Relaxed structures from a DFT study of these cases:
- MoCl5 adsorbed on a full inhibitor layer of butanethiol (bound by BuSH → C4H9S* + H*; 0.7 per nm²) on dried amorphous SiO2, with strained, exposed Si and 1.4 free OH per nm²
- the reaction MoCl5 → MoCl4* + Cl* at a full inhibitor layer of butanethiol (bound by BuSH → C4H9S* + H*; 0.7 per nm²) on dried amorphous SiO2, with strained, exposed Si and 1.4 free OH per nm²
- the reaction [C4H9S]* + MoCl5 → Cl* + [C4H9S]MoCl4 at a full inhibitor layer of butanethiol (bound by BuSH → C4H9S* + H*; 0.7 per nm²) on dried amorphous SiO2, with strained, exposed Si and 1.4 free OH per nm²

They can include metastable forms and reference structures, such as a clean host or a free molecule. Learned potentials proposed many of the starting structures, and made any amorphous part.

A slab (C4Cl5H18MoO58SSi29, net moment 1 μB), relaxed in r2SCAN+rVV10 with the first 34 atoms held:
116
Lattice="12.0481 0 0 -0.1842 12.0409 0 0 0 27.5" pbc="T T F"
H 6.495 8.504 6
H 1.397 2.37 6.221
H 5.891 4.253 6.189
H 11.44 11.547 6.235
O 0.269 11.591 6.618
O 0.771 2.226 6.933
O 8.161 3.645 7.092
H 10.633 4.226 7.212
Si 6.606 3.958 7.436
Si 6.571 8.685 7.449
Si 0.771 0.764 7.654
O 7.192 10.182 7.743
H 2.94 4.14 7.884
Si 9.444 3.98 8.027
O 5.941 2.668 8.148
O 7.549 7.546 8.092
O 5.076 8.57 8.086
O 2.237 0.405 8.21
O 6.488 5.182 8.481
O 9.145 0.083 8.704
O 11.695 0.874 8.784
O 9.067 5.368 8.81
O 3.884 10.753 8.875
O 9.703 2.679 8.951
Si 7.654 6.183 8.968
Si 7.948 10.878 9
Si 3.326 0.06 9.347
Si 10.2 1.178 9.301
Si 4.285 9.267 9.312
O 8.806 9.659 9.647
O 2.968 8.441 9.835
O 6.863 11.426 10.101
O 5.329 9.28 10.562
O 2.308 11.819 10.685
Si 3.088 4.32 9.325
O 3.153 5.909 9.502
Si 5.366 2.49 9.629
O 4.471 1.153 9.662
O 4.43 3.732 10.012
O 1.868 3.617 10.113
O 7.345 6.401 10.546
O 6.671 2.558 10.559
Si 2.858 7.036 10.591
O 10.435 1.151 10.889
O 1.38 6.755 11.197
Si 9.069 9.466 11.273
O 11.785 3.392 11.428
Si 1.345 3.358 11.619
O 10.499 10.079 11.647
O 9.115 3.261 11.666
O 4.052 7.137 11.692
Si 7.095 11.598 11.706
Si 7.712 2.449 11.758
Si 10.536 2.468 11.827
O 8.948 7.947 11.8
O 8.144 0.894 11.888
Si 7.661 6.966 12.032
Si 4.998 8.44 11.973
Si 1.928 0.3 12.094
O 7.962 10.309 12.146
O 1.928 1.935 12.171
O 0.234 11.848 12.272
O 6.398 7.871 12.545
O 1.759 4.601 12.606
Si 1.139 6.12 12.678
O 5.889 11.777 12.795
Si 11.318 10.719 12.883
O 4.214 9.418 13.003
O 6.962 2.83 13.111
O 7.959 5.812 13.127
O 11.667 6.025 13.239
O 2.609 11.592 13.229
O 10.826 2.027 13.34
O 0.123 9.494 13.498
O 1.841 7.254 13.624
Si 3.362 10.381 14.004
O 10.353 11.497 13.952
Si 1.048 8.482 14.369
H 7.616 10.525 14.377
Si 5.809 11.918 14.44
Si 10.333 0.999 14.488
Si 7.52 2.378 14.57
H 0.848 2.646 14.641
O 8.755 1.327 14.692
Si 8.221 5.418 14.709
O 2.285 9.471 14.85
H 1.399 0.982 14.908
Si 11.331 6.191 14.851
O 4.419 11.243 14.91
O 6.27 1.376 15.026
H 3.671 2.236 15.033
O 9.74 5.939 15.028
O 7.023 10.936 15.028
H 2.919 3.819 15.107
O 8.056 3.817 15.111
O -0.049 7.651 15.282
C 1.024 1.882 15.398
H 6.836 6.982 15.61
Cl 8.808 8.834 15.577
C 3.249 2.976 15.722
O 0.073 5.08 15.727
O 7.112 6.059 15.67
H 11.655 4.262 15.939
S 11.459 1.491 16.208
H 5.14 3.942 16.195
Cl 5.536 8.61 16.336
C 2.029 2.381 16.423
C 4.316 3.438 16.704
Mo 7.356 9.915 17.027
H 2.327 1.56 17.083
H 1.57 3.148 17.053
H 4.728 2.596 17.265
H 3.901 4.149 17.422
Cl 8.975 11.495 17.432
Cl 5.831 11.462 17.724
Cl 7.776 8.68 18.811

A slab (C4Cl5H18MoO58SSi29, net moment 1 μB), relaxed in r2SCAN+rVV10 with the first 34 atoms held:
116
Lattice="12.0481 0 0 -0.1842 12.0409 0 0 0 27.5" pbc="T T F"
H 6.495 8.504 6
H 1.397 2.37 6.221
H 5.891 4.253 6.189
H 11.44 11.547 6.235
O 0.269 11.591 6.618
O 0.771 2.226 6.933
O 8.161 3.645 7.092
H 10.633 4.226 7.212
Si 6.606 3.958 7.436
Si 6.571 8.685 7.449
Si 0.771 0.764 7.654
O 7.192 10.182 7.743
H 2.94 4.14 7.884
Si 9.444 3.98 8.027
O 5.941 2.668 8.148
O 7.549 7.546 8.092
O 5.076 8.57 8.086
O 2.237 0.405 8.21
O 6.488 5.182 8.481
O 9.145 0.083 8.704
O 11.695 0.874 8.784
O 9.067 5.368 8.81
O 3.884 10.753 8.875
O 9.703 2.679 8.951
Si 7.654 6.183 8.968
Si 7.948 10.878 9
Si 3.326 0.06 9.347
Si 10.2 1.178 9.301
Si 4.285 9.267 9.312
O 8.806 9.659 9.647
O 2.968 8.441 9.835
O 6.863 11.426 10.101
O 5.329 9.28 10.562
O 2.308 11.819 10.685
Si 3.084 4.316 9.329
O 3.134 5.905 9.513
Si 5.368 2.492 9.63
O 4.471 1.154 9.665
O 4.432 3.735 10.011
O 1.871 3.604 10.119
O 7.341 6.402 10.544
O 6.677 2.563 10.558
Si 2.851 7.04 10.598
O 10.437 1.151 10.889
O 1.376 6.768 11.218
Si 9.068 9.46 11.27
O 11.785 3.392 11.435
Si 1.344 3.357 11.626
O 10.5 10.072 11.634
O 9.123 3.251 11.691
O 4.05 7.138 11.695
Si 7.098 11.593 11.708
Si 7.715 2.444 11.76
Si 10.546 2.457 11.84
O 8.946 7.942 11.8
O 8.147 0.89 11.882
Si 7.656 6.965 12.031
Si 4.996 8.442 11.974
Si 1.925 0.301 12.09
O 7.966 10.306 12.145
O 1.923 1.935 12.188
O 0.23 11.851 12.249
O 6.396 7.872 12.545
O 1.761 4.604 12.607
Si 1.139 6.122 12.696
O 5.9 11.775 12.806
Si 11.328 10.711 12.861
O 4.209 9.421 13
O 6.956 2.816 13.112
O 7.946 5.805 13.121
O 2.601 11.588 13.223
O 10.861 2.003 13.347
O 11.67 6.021 13.262
O 0.156 9.494 13.454
O 1.845 7.247 13.65
O 10.374 11.477 13.948
Si 3.36 10.384 14.002
Si 1.051 8.493 14.365
H 7.623 10.525 14.432
Si 10.341 0.976 14.486
H 3.466 1.964 14.474
Si 5.81 11.916 14.45
Si 7.529 2.37 14.567
O 8.764 1.316 14.677
H 3.509 4.469 14.684
Si 8.215 5.414 14.703
H 1.105 0.688 14.791
H 1.331 3.161 14.904
Si 11.314 6.229 14.867
O 2.283 9.481 14.856
O 4.412 11.251 14.905
O 6.286 1.37 15.041
O 9.723 5.96 15.017
O 8.078 3.807 15.1
O 7 10.921 15.062
H 5.009 3.775 15.293
O -0.077 7.702 15.271
C 3.285 2.448 15.439
C 3.933 3.827 15.46
H 6.78 6.942 15.585
Cl 8.767 8.817 15.622
C 1.073 1.209 15.748
C 1.784 2.547 15.687
O 7.096 6.033 15.665
O 0.054 5.18 15.808
H 11.723 4.302 15.937
H 3.744 1.805 16.198
Cl 5.46 8.562 16.232
S 11.359 1.414 16.272
H 3.775 4.32 16.421
H 1.522 0.546 16.491
H 1.617 3.08 16.629
Mo 7.25 9.842 17.049
Cl 8.832 11.416 17.558
Cl 5.69 11.361 17.736
Cl 7.595 8.547 18.805

A slab (C4Cl5H18MoO58SSi29, net moment 1 μB), relaxed in r2SCAN+rVV10 with the first 34 atoms held:
116
Lattice="12.0481 0 0 -0.1842 12.0409 0 0 0 27.5" pbc="T T F"
H 6.495 8.504 6
H 1.397 2.37 6.221
H 5.891 4.253 6.189
H 11.44 11.547 6.235
O 0.269 11.591 6.618
O 0.771 2.226 6.933
O 8.161 3.645 7.092
H 10.633 4.226 7.212
Si 6.606 3.958 7.436
Si 6.571 8.685 7.449
Si 0.771 0.764 7.654
O 7.192 10.182 7.743
H 2.94 4.14 7.884
Si 9.444 3.98 8.027
O 5.941 2.668 8.148
O 7.549 7.546 8.092
O 5.076 8.57 8.086
O 2.237 0.405 8.21
O 6.488 5.182 8.481
O 9.145 0.083 8.704
O 11.695 0.874 8.784
O 9.067 5.368 8.81
O 3.884 10.753 8.875
O 9.703 2.679 8.951
Si 7.654 6.183 8.968
Si 7.948 10.878 9
Si 3.326 0.06 9.347
Si 10.2 1.178 9.301
Si 4.285 9.267 9.312
O 8.806 9.659 9.647
O 2.968 8.441 9.835
O 6.863 11.426 10.101
O 5.329 9.28 10.562
O 2.308 11.819 10.685
Si 3.088 4.319 9.325
O 3.154 5.909 9.501
Si 5.366 2.49 9.629
O 4.471 1.152 9.662
O 4.43 3.732 10.012
O 1.867 3.618 10.113
O 7.345 6.402 10.546
O 6.672 2.559 10.559
Si 2.859 7.036 10.59
O 10.435 1.151 10.889
O 1.38 6.754 11.196
Si 9.07 9.465 11.272
O 11.784 3.392 11.428
Si 1.345 3.358 11.619
O 10.5 10.078 11.645
O 9.115 3.261 11.667
O 4.053 7.137 11.692
Si 7.096 11.597 11.707
Si 7.712 2.448 11.758
Si 10.536 2.467 11.828
O 8.948 7.947 11.801
O 8.144 0.894 11.887
Si 7.661 6.967 12.032
Si 4.998 8.44 11.973
Si 1.927 0.3 12.094
O 7.964 10.309 12.146
O 1.927 1.936 12.171
O 0.234 11.848 12.271
O 6.399 7.871 12.546
O 1.758 4.601 12.606
Si 1.138 6.12 12.677
O 5.891 11.775 12.797
Si 11.318 10.718 12.882
O 4.213 9.418 13.003
O 6.96 2.828 13.111
O 7.958 5.811 13.126
O 11.666 6.027 13.236
O 2.608 11.592 13.229
O 10.826 2.026 13.34
O 0.123 9.494 13.498
O 1.841 7.254 13.623
Si 3.361 10.381 14.003
O 10.352 11.496 13.951
Si 1.048 8.482 14.369
H 7.619 10.526 14.389
Si 5.81 11.917 14.442
Si 10.332 0.998 14.487
Si 7.519 2.378 14.57
H 0.855 2.606 14.629
O 8.754 1.325 14.689
Si 8.22 5.418 14.708
Si 11.33 6.191 14.849
H 1.403 0.948 14.941
O 2.285 9.471 14.85
O 4.418 11.243 14.91
O 6.27 1.375 15.028
O 9.739 5.94 15.026
O 7.019 10.933 15.036
H 3.684 2.181 15.07
H 2.929 3.765 15.06
O 8.056 3.817 15.11
O -0.049 7.65 15.282
C 1.024 1.861 15.405
H 6.837 6.983 15.61
Cl 8.813 8.837 15.608
C 3.251 2.951 15.718
O 0.072 5.077 15.721
O 7.112 6.06 15.669
H 11.656 4.257 15.928
S 11.452 1.49 16.211
H 5.138 3.934 16.172
Cl 5.535 8.61 16.332
C 2.021 2.385 16.425
C 4.303 3.461 16.693
H 1.559 3.175 17.026
Mo 7.344 9.916 17.043
H 2.308 1.585 17.115
H 4.702 2.648 17.304
H 3.877 4.21 17.364
Cl 8.95 11.509 17.438
Cl 5.809 11.459 17.732
Cl 7.751 8.691 18.835

A slab (C4H18O58SSi29), relaxed in r2SCAN+rVV10 with the first 34 atoms held:
110
Lattice="12.0481 0 0 -0.1842 12.0409 0 0 0 25" pbc="T T F"
H 6.495 8.504 6
H 1.397 2.37 6.221
H 5.891 4.253 6.189
H 11.44 11.547 6.235
O 0.269 11.591 6.618
O 0.771 2.226 6.933
O 8.161 3.645 7.092
H 10.633 4.226 7.212
Si 6.606 3.958 7.436
Si 6.571 8.685 7.449
Si 0.771 0.764 7.654
O 7.192 10.182 7.744
H 2.94 4.14 7.884
Si 9.444 3.98 8.027
O 5.941 2.668 8.148
O 7.549 7.546 8.092
O 5.076 8.57 8.086
O 2.237 0.405 8.21
O 6.488 5.182 8.481
O 9.145 0.083 8.704
O 11.695 0.874 8.784
O 9.067 5.368 8.81
O 3.884 10.753 8.875
O 9.703 2.679 8.951
Si 7.654 6.183 8.968
Si 7.948 10.878 9.001
Si 3.326 0.06 9.347
Si 10.2 1.178 9.301
Si 4.285 9.267 9.312
O 8.806 9.659 9.647
O 2.968 8.441 9.835
O 6.863 11.426 10.101
O 5.329 9.28 10.562
O 2.308 11.819 10.685
Si 3.095 4.317 9.325
O 3.152 5.907 9.494
Si 5.369 2.487 9.629
O 4.466 1.156 9.661
O 4.439 3.735 10.013
O 1.878 3.615 10.119
O 7.342 6.402 10.542
O 6.677 2.544 10.557
Si 2.861 7.033 10.585
O 10.436 1.149 10.892
O 1.381 6.752 11.191
Si 9.071 9.469 11.269
O 11.788 3.39 11.42
Si 1.348 3.357 11.621
O 10.503 10.087 11.649
O 9.112 3.253 11.669
O 4.059 7.126 11.682
Si 7.083 11.582 11.718
Si 7.71 2.434 11.762
Si 10.537 2.471 11.821
O 8.956 7.945 11.796
O 8.14 0.883 11.911
Si 7.664 6.972 12.02
Si 5 8.434 11.967
Si 1.947 0.3 12.106
O 7.964 10.3 12.126
O 1.932 1.938 12.182
O 0.249 11.855 12.303
O 6.399 7.863 12.544
O 1.747 4.603 12.612
Si 1.13 6.124 12.672
O 5.87 11.77 12.79
Si 11.31 10.733 12.886
O 4.2 9.393 12.998
O 6.957 2.848 13.106
O 7.958 5.81 13.113
O 11.653 6.039 13.226
O 2.641 11.602 13.24
O 10.835 2.046 13.342
O 0.101 9.511 13.526
O 1.828 7.262 13.617
Si 3.385 10.376 14.007
O 10.33 11.518 13.953
Si 1.043 8.491 14.368
Si 10.317 1.028 14.481
Si 5.875 11.84 14.46
H 0.921 2.17 14.608
Si 7.473 2.397 14.577
O 8.748 1.377 14.714
Si 8.201 5.454 14.701
Si 11.32 6.2 14.838
O 2.285 9.475 14.846
H 2.88 3.458 14.932
H 7.937 11.075 14.887
O 4.469 11.165 14.936
O 6.27 1.349 15.016
O 9.724 5.969 15.024
O 7.016 10.852 15.046
O 7.95 3.87 15.136
H 3.671 1.917 15.221
H 1.365 0.593 15.288
O -0.056 7.654 15.282
C 1.007 1.595 15.53
H 7.048 7.192 15.525
O 7.14 6.243 15.629
C 3.202 2.77 15.721
O 0.057 5.076 15.703
H 11.656 4.238 15.872
H 5.048 3.869 16.049
S 11.36 1.463 16.256
C 1.963 2.299 16.481
C 4.213 3.463 16.623
H 1.473 3.168 16.931
H 3.751 4.3 17.153
H 2.242 1.63 17.3
H 4.619 2.775 17.368

A slab (C4H18O58SSi29), relaxed in r2SCAN+rVV10 with the first 34 atoms held:
110
Lattice="12.0481 0 0 -0.1842 12.0409 0 0 0 25" pbc="T T F"
H 6.495 8.504 6
H 1.397 2.37 6.221
H 5.891 4.253 6.189
H 11.44 11.547 6.235
O 0.269 11.591 6.618
O 0.771 2.226 6.933
O 8.161 3.645 7.092
H 10.633 4.226 7.212
Si 6.606 3.958 7.436
Si 6.571 8.685 7.449
Si 0.771 0.764 7.654
O 7.192 10.182 7.744
H 2.94 4.14 7.884
Si 9.444 3.98 8.027
O 5.941 2.668 8.148
O 7.549 7.546 8.092
O 5.076 8.57 8.086
O 2.237 0.405 8.21
O 6.488 5.182 8.481
O 9.145 0.083 8.704
O 11.695 0.874 8.784
O 9.067 5.368 8.81
O 3.884 10.753 8.875
O 9.703 2.679 8.951
Si 7.654 6.183 8.968
Si 7.948 10.878 9.001
Si 3.326 0.06 9.347
Si 10.2 1.178 9.301
Si 4.285 9.267 9.312
O 8.806 9.659 9.647
O 2.968 8.441 9.835
O 6.863 11.426 10.101
O 5.329 9.28 10.562
O 2.308 11.819 10.685
Si 3.095 4.312 9.326
O 3.146 5.903 9.495
Si 5.373 2.486 9.63
O 4.468 1.155 9.662
O 4.441 3.734 10.014
O 1.88 3.602 10.116
O 7.338 6.403 10.543
O 6.687 2.544 10.551
Si 2.858 7.032 10.583
O 10.428 1.141 10.893
O 1.378 6.756 11.19
Si 9.068 9.466 11.269
O 11.785 3.381 11.415
Si 1.344 3.351 11.618
O 10.499 10.081 11.646
O 9.119 3.241 11.695
O 4.058 7.122 11.679
Si 7.08 11.577 11.72
Si 7.709 2.433 11.766
Si 10.545 2.454 11.835
O 8.954 7.942 11.796
O 8.128 0.88 11.923
Si 7.657 6.977 12.02
Si 4.993 8.433 11.963
Si 1.942 0.295 12.105
O 7.953 10.287 12.125
O 1.925 1.933 12.188
O 0.25 11.838 12.283
O 6.396 7.876 12.541
O 1.748 4.6 12.601
Si 1.13 6.119 12.668
O 5.855 11.75 12.783
Si 11.308 10.727 12.884
O 4.19 9.389 12.995
O 6.939 2.865 13.096
O 7.946 5.816 13.115
O 11.655 6.027 13.224
O 2.635 11.605 13.246
O 10.875 2.018 13.346
O 0.101 9.499 13.517
O 1.828 7.253 13.619
O 10.341 11.512 13.947
Si 3.377 10.374 14.005
H 3.16 2.899 14.382
Si 1.038 8.483 14.364
Si 10.298 1.01 14.477
Si 5.876 11.851 14.451
Si 7.455 2.414 14.566
O 8.756 1.458 14.684
Si 8.191 5.47 14.697
H 1.046 2.077 14.835
Si 11.322 6.185 14.835
O 2.28 9.469 14.846
H 7.228 10.097 14.772
O 4.473 11.155 14.929
O 6.262 1.353 15.011
O 9.728 5.931 15.017
O 7.129 11.015 15.039
H 4.537 3.563 15.238
O 7.862 3.902 15.16
C 3.484 3.294 15.346
O -0.06 7.643 15.279
H 1.316 0.462 15.525
H 2.919 4.211 15.533
O 7.199 6.42 15.555
C 0.986 1.48 15.746
O 0.063 5.07 15.709
H 11.683 4.215 15.841
H 3.731 1.327 16.206
S 11.273 1.442 16.294
H 6.725 6.028 16.289
C 3.286 2.289 16.476
C 1.82 2.091 16.863
H 1.391 3.06 17.139
H 3.819 2.631 17.368
H 1.75 1.451 17.747

A slab (C4Cl5H18MoO58SSi29, net moment 1 μB), relaxed in r2SCAN+rVV10 with the first 34 atoms held:
116
Lattice="12.0481 0 0 -0.1842 12.0409 0 0 0 27.5" pbc="T T F"
H 6.495 8.504 6
H 1.397 2.37 6.221
H 5.891 4.253 6.189
H 11.44 11.547 6.235
O 0.269 11.591 6.618
O 0.771 2.226 6.933
O 8.161 3.645 7.092
H 10.633 4.226 7.212
Si 6.606 3.958 7.436
Si 6.571 8.685 7.449
Si 0.771 0.764 7.654
O 7.192 10.182 7.743
H 2.94 4.14 7.884
Si 9.444 3.98 8.027
O 5.941 2.668 8.148
O 7.549 7.546 8.092
O 5.076 8.57 8.086
O 2.237 0.405 8.21
O 6.488 5.182 8.481
O 9.145 0.083 8.704
O 11.695 0.874 8.784
O 9.067 5.368 8.81
O 3.884 10.753 8.875
O 9.703 2.679 8.951
Si 7.654 6.183 8.968
Si 7.948 10.878 9
Si 3.326 0.06 9.347
Si 10.2 1.178 9.301
Si 4.285 9.267 9.312
O 8.806 9.659 9.647
O 2.968 8.441 9.835
O 6.863 11.426 10.101
O 5.329 9.28 10.562
O 2.308 11.819 10.685
Si 3.054 4.322 9.345
Si 5.357 2.496 9.625
O 3.039 5.905 9.588
O 4.458 1.162 9.659
O 4.417 3.742 10.003
O 1.839 3.621 10.143
O 6.677 2.536 10.534
O 7.282 6.416 10.525
Si 2.822 7.071 10.654
O 10.449 1.153 10.894
Si 9.1 9.414 11.268
O 11.716 3.434 11.426
O 1.367 6.916 11.358
Si 1.27 3.406 11.64
O 9.075 3.231 11.712
O 4.04 7.148 11.729
O 10.554 9.965 11.703
Si 7.121 11.548 11.71
Si 7.684 2.397 11.759
O 8.922 7.884 11.786
O 8.153 0.858 11.893
Si 10.511 2.462 11.855
Si 7.588 6.961 12.014
Si 4.995 8.457 11.952
Si 1.958 0.334 12.106
O 8.008 10.27 12.117
O 1.824 1.964 12.176
O 0.338 11.718 12.393
O 6.389 7.926 12.549
O 1.642 4.672 12.632
Si 0.988 6.18 12.761
O 5.92 11.69 12.795
O 4.195 9.483 12.886
Si 11.277 10.7 12.957
O 6.854 2.757 13.07
O 7.693 5.742 13.075
O 11.452 5.993 13.08
O 2.819 11.822 13.21
O 10.861 2.013 13.357
O -0.019 9.519 13.798
O 1.512 7.256 13.891
Si 3.502 10.525 13.899
O 10.224 11.538 13.872
H 3.102 2.687 14.374
Si 10.226 1.023 14.479
Si 1.145 8.698 14.537
Si 5.979 11.749 14.459
Si 7.292 2.335 14.575
Si 7.908 5.21 14.613
Si 10.794 5.874 14.568
H 7.549 10.152 14.57
O 8.702 1.548 14.671
O 9.511 4.913 14.651
O 2.402 9.667 14.698
H 0.921 1.982 14.858
O 4.592 11.08 14.943
O 6.207 1.227 15.05
O 7.273 10.961 15.01
Cl 10.076 7.711 15.126
H 4.412 3.494 15.224
O 7.29 3.816 15.234
C 3.369 3.184 15.308
H 2.758 4.088 15.389
O -0.059 5.338 15.51
O 7.315 6.39 15.541
H 1.283 0.392 15.572
C 0.893 1.393 15.775
O 0.754 8.395 16.135
H 3.642 1.307 16.342
S 11.184 1.263 16.325
H 7.062 6.172 16.441
C 3.162 2.276 16.516
H 11.843 5.312 16.466
C 1.691 2.071 16.88
H 1.233 3.042 17.094
H 3.66 2.709 17.389
Cl 3.371 8.894 17.655
H 1.614 1.475 17.794
Mo 1.315 7.875 17.756
Cl 2.426 5.902 17.899
Cl 11.443 6.666 18.344
Cl 0.806 9.249 19.471

A slab (C4Cl5H18MoO58SSi29, net moment 1 μB), relaxed in r2SCAN+rVV10 with the first 34 atoms held:
116
Lattice="12.0481 0 0 -0.1842 12.0409 0 0 0 27.5" pbc="T T F"
H 6.495 8.504 6
H 1.397 2.37 6.221
H 5.891 4.253 6.189
H 11.44 11.547 6.235
O 0.269 11.591 6.618
O 0.771 2.226 6.933
O 8.161 3.645 7.092
H 10.633 4.226 7.212
Si 6.606 3.958 7.436
Si 6.571 8.685 7.449
Si 0.771 0.764 7.654
O 7.192 10.182 7.743
H 2.94 4.14 7.884
Si 9.444 3.98 8.027
O 5.941 2.668 8.148
O 7.549 7.546 8.092
O 5.076 8.57 8.086
O 2.237 0.405 8.21
O 6.488 5.182 8.481
O 9.145 0.083 8.704
O 11.695 0.874 8.784
O 9.067 5.368 8.81
O 3.884 10.753 8.875
O 9.703 2.679 8.951
Si 7.654 6.183 8.968
Si 7.948 10.878 9
Si 3.326 0.06 9.347
Si 10.2 1.178 9.301
Si 4.285 9.267 9.312
O 8.806 9.659 9.647
O 2.968 8.441 9.835
O 6.863 11.426 10.101
O 5.329 9.28 10.562
O 2.308 11.819 10.685
Si 3.056 4.323 9.345
Si 5.358 2.496 9.625
O 3.044 5.906 9.585
O 4.459 1.162 9.659
O 4.418 3.742 10.003
O 1.842 3.624 10.147
O 6.679 2.536 10.534
O 7.276 6.411 10.525
Si 2.822 7.07 10.653
O 10.444 1.151 10.894
Si 9.097 9.411 11.268
O 11.721 3.424 11.427
O 1.368 6.909 11.356
Si 1.274 3.403 11.644
O 9.077 3.23 11.713
O 4.039 7.15 11.73
O 10.551 9.957 11.704
Si 7.121 11.547 11.71
Si 7.685 2.397 11.759
O 8.917 7.879 11.775
O 8.153 0.857 11.893
Si 10.512 2.458 11.856
Si 7.584 6.958 12.012
Si 4.994 8.458 11.952
Si 1.95 0.332 12.104
O 8.006 10.268 12.116
O 1.84 1.964 12.18
O 0.31 11.748 12.356
O 1.638 4.669 12.639
O 6.387 7.926 12.55
Si 0.986 6.178 12.761
O 5.918 11.692 12.794
O 4.196 9.486 12.886
Si 11.284 10.706 12.943
O 6.856 2.757 13.07
O 7.688 5.742 13.077
O 11.448 5.998 13.077
O 2.774 11.785 13.225
O 10.86 2.008 13.358
O 0.039 9.546 13.762
O 1.516 7.254 13.888
Si 3.496 10.51 13.914
O 10.234 11.529 13.877
H 3.064 2.776 14.377
Si 10.23 1.016 14.48
Si 1.157 8.694 14.536
Si 5.976 11.752 14.458
Si 7.298 2.332 14.572
Si 7.908 5.215 14.616
Si 10.771 5.946 14.56
H 7.518 10.129 14.597
O 8.702 1.535 14.665
O 9.516 4.952 14.669
O 2.446 9.614 14.743
H 0.898 2.009 14.841
O 4.587 11.089 14.943
O 6.209 1.229 15.05
Cl 9.984 7.797 14.991
O 7.266 10.958 15.012
H 4.451 3.463 15.208
O 7.309 3.812 15.234
C 3.392 3.225 15.316
H 2.848 4.166 15.439
O 7.29 6.382 15.547
H 1.293 0.436 15.58
O 11.955 5.503 15.555
C 0.885 1.433 15.766
O 0.679 8.403 16.105
H 3.597 1.317 16.309
S 11.184 1.268 16.325
C 3.153 2.3 16.504
H 11.835 5.636 16.508
H 7.081 6.159 16.457
C 1.676 2.137 16.86
H 1.23 3.121 17.037
H 3.668 2.696 17.384
Cl 1.798 10.683 17.748
H 1.577 1.568 17.788
Mo 0.563 8.743 17.863
Cl 11.34 6.811 18.338
Cl 10.876 9.943 18.628
Cl 2.133 7.909 19.247

A slab (C4H18O58SSi29), relaxed in r2SCAN+rVV10 with the first 34 atoms held:
110
Lattice="12.0481 0 0 -0.1842 12.0409 0 0 0 25" pbc="T T F"
H 6.495 8.504 6
H 1.397 2.37 6.221
H 5.891 4.253 6.189
H 11.44 11.547 6.235
O 0.269 11.591 6.618
O 0.771 2.226 6.933
O 8.161 3.645 7.092
H 10.633 4.226 7.212
Si 6.606 3.958 7.436
Si 6.571 8.685 7.449
Si 0.771 0.764 7.654
O 7.192 10.182 7.744
H 2.94 4.14 7.884
Si 9.444 3.98 8.027
O 5.941 2.668 8.148
O 7.549 7.546 8.092
O 5.076 8.57 8.086
O 2.237 0.405 8.21
O 6.488 5.182 8.481
O 9.145 0.083 8.704
O 11.695 0.874 8.784
O 9.067 5.368 8.81
O 3.884 10.753 8.875
O 9.703 2.679 8.951
Si 7.654 6.183 8.968
Si 7.948 10.878 9.001
Si 3.326 0.06 9.347
Si 10.2 1.178 9.301
Si 4.285 9.267 9.312
O 8.806 9.659 9.647
O 2.968 8.441 9.835
O 6.863 11.426 10.101
O 5.329 9.28 10.562
O 2.308 11.819 10.685
Si 3.093 4.314 9.329
O 3.15 5.904 9.497
Si 5.372 2.487 9.63
O 4.468 1.155 9.663
O 4.44 3.733 10.014
O 1.881 3.609 10.13
O 6.687 2.547 10.547
O 7.342 6.403 10.543
Si 2.862 7.033 10.586
O 10.437 1.146 10.892
O 1.384 6.753 11.197
Si 9.072 9.467 11.266
O 11.794 3.383 11.437
Si 1.354 3.355 11.636
O 10.513 10.073 11.631
O 9.123 3.248 11.685
O 4.06 7.128 11.683
Si 7.086 11.584 11.717
Si 7.714 2.439 11.759
Si 10.546 2.459 11.836
O 8.956 7.945 11.795
O 8.137 0.887 11.911
Si 7.664 6.973 12.02
Si 5 8.436 11.968
Si 1.946 0.3 12.104
O 7.973 10.305 12.125
O 1.935 1.934 12.196
O 0.247 11.852 12.295
O 6.4 7.868 12.543
O 1.758 4.604 12.618
Si 1.139 6.122 12.678
O 5.872 11.769 12.79
Si 11.311 10.723 12.869
O 4.2 9.396 12.999
O 6.948 2.865 13.092
O 7.962 5.816 13.116
O 11.663 6.038 13.232
O 2.637 11.602 13.241
O 10.853 2.019 13.354
O 0.113 9.512 13.514
O 1.835 7.263 13.622
O 10.313 11.493 13.931
Si 3.386 10.38 14.007
Si 1.049 8.493 14.366
Si 10.298 0.996 14.473
Si 5.872 11.854 14.459
Si 7.461 2.417 14.563
O 8.742 1.407 14.688
Si 8.209 5.466 14.704
Si 11.333 6.206 14.844
H 0.974 0.301 14.933
O 2.287 9.479 14.852
H 7.933 11.082 14.899
O 4.467 11.175 14.936
O 6.258 1.368 15.004
O 9.738 5.96 15.024
H 2.84 1.936 15.111
O 7.934 3.886 15.134
O 7.01 10.871 15.059
O -0.058 7.671 15.282
H 7.1 7.228 15.539
O 7.165 6.275 15.634
O 0.095 5.119 15.728
H 11.802 4.221 15.799
C 0.763 0.306 16.004
C 2.518 2.153 16.137
H 1.733 2.91 16.06
S 11.276 1.296 16.304
H 0.356 11.328 16.321
H 4.106 3.597 16.466
H 2.732 0.11 16.763
C 1.953 0.881 16.755
C 3.685 2.709 16.94
H 4.483 1.969 17.031
H 1.68 1.054 17.801
H 3.367 2.988 17.947
